Relaxed crystal structures

SrCO3 (Pnma), relaxed in PBE:
{"group": "Pnma", "cell": {"a": 6.146, "b": 5.156, "c": 8.483}, "sites": [["Sr", "4c", 0.2438, 0.25, 0.0838], ["C", "4c", 0.0827, 0.25, 0.7414], ["O", "4c", 0.0914, 0.25, 0.589], ["O", "8d", 0.0839, 0.0323, 0.8182]]}

YBO3 (Pnma), relaxed in PBE:
{"group": "Pnma", "cell": {"a": 5.596, "b": 5.008, "c": 7.817}, "sites": [["Y", "4c", 0.2388, 0.25, 0.0868], ["B", "4c", 0.0752, 0.25, 0.7337], ["O", "4c", 0.0894, 0.25, 0.5594], ["O", "8d", 0.082, 0.0128, 0.8236]]}

BaSiO3 (Pnma), relaxed in PBE:
{"group": "Pnma", "cell": {"a": 4.624, "b": 5.748, "c": 12.525}, "sites": [["Ba", "4c", 0.2654, 0.25, 0.0891], ["Si", "4c", 0.6808, 0.25, 0.6725], ["O", "4c", 0.8291, 0.25, 0.7943], ["O", "8d", 0.7444, 0.0164, 0.6042]]}

CaCO3 (Pnma), relaxed in PBE:
{"group": "Pnma", "cell": {"a": 5.818, "b": 5.006, "c": 8.023}, "sites": [["Ca", "4c", 0.2411, 0.25, 0.085], ["C", "4c", 0.0832, 0.25, 0.7381], ["O", "4c", 0.0923, 0.25, 0.5777], ["O", "8d", 0.0859, 0.0263, 0.8196]]}

BaCO3 (Pnma), relaxed in PBE:
{"group": "Pnma", "cell": {"a": 8.396, "b": 5.44, "c": 7.066}, "sites": [["Ba", "4c", 0.171, 0.25, 0.1415], ["C", "4c", 0.1147, 0.25, 0.6916], ["O", "4c", 0.1918, 0.25, 0.5341], ["O", "8d", 0.0803, 0.044, 0.7761]]}

LaBO3 (Pnma), relaxed in PBE:
{"group": "Pnma", "cell": {"a": 12.546, "b": 5.194, "c": 4.002}, "sites": [["La", "4c", 0.8865, 0.25, 0.2285], ["B", "4c", 0.1267, 0.25, 0.3545], ["O", "4c", 0.2115, 0.25, 0.5706], ["O", "8d", 0.0785, 0.0222, 0.2558]]}
